Relaxed crystal structures

Ba2Ni2Si (R-3m), relaxed in r2SCAN+rVV10:
{"group": "R-3m", "cell": {"a": 4.054, "c": 27.666}, "sites": [["Ba", "6c", 0, 0, 0.4278], ["Ni", "6c", 0, 0, 0.3184], ["Si", "3a", 0, 0, 0]]}

Pu2Ni2Sn (P4/mbm), relaxed in r2SCAN+rVV10:
{"group": "P4/mbm", "cell": {"a": 7.301, "c": 3.651}, "sites": [["Pu", "4g", 0.1784, 0.6784, 0], ["Ni", "4h", 0.3781, 0.8781, 0.5], ["Sn", "2b", 0, 0, 0.5]]}

PuNi2Si2 (I4/mmm), relaxed in r2SCAN+rVV10:
{"group": "I4/mmm", "cell": {"a": 3.931, "c": 9.606}, "sites": [["Pu", "2a", 0, 0, 0], ["Ni", "4d", 0, 0.5, 0.25], ["Si", "4e", 0, 0, 0.3722]]}

Gd2Ni2Sn (Immm), relaxed in r2SCAN+rVV10:
{"group": "Immm", "cell": {"a": 4.225, "b": 5.582, "c": 8.466}, "sites": [["Gd", "4i", 0, 0, 0.2984], ["Ni", "4g", 0, 0.2847, 0], ["Sn", "2b", 0, 0.5, 0.5]]}

Ce2MgNi2 (P4/mbm), relaxed in r2SCAN+rVV10:
{"group": "P4/mbm", "cell": {"a": 7.538, "c": 3.526}, "sites": [["Ce", "4g", 0.1692, 0.6692, 0], ["Mg", "2b", 0, 0, 0.5], ["Ni", "4h", 0.3725, 0.8725, 0.5]]}

CeNi (Cmcm), relaxed in r2SCAN+rVV10:
{"group": "Cmcm", "cell": {"a": 3.534, "b": 10.913, "c": 4.137}, "sites": [["Ce", "4c", 0, 0.1372, 0.25], ["Ni", "4c", 0, 0.4231, 0.25]]}

Gd2Ni2Al (Immm), relaxed in r2SCAN+rVV10:
{"group": "Immm", "cell": {"a": 4.162, "b": 5.355, "c": 8.384}, "sites": [["Gd", "4i", 0, 0, 0.2983], ["Ni", "4g", 0, 0.263, 0], ["Al", "2b", 0, 0.5, 0.5]]}
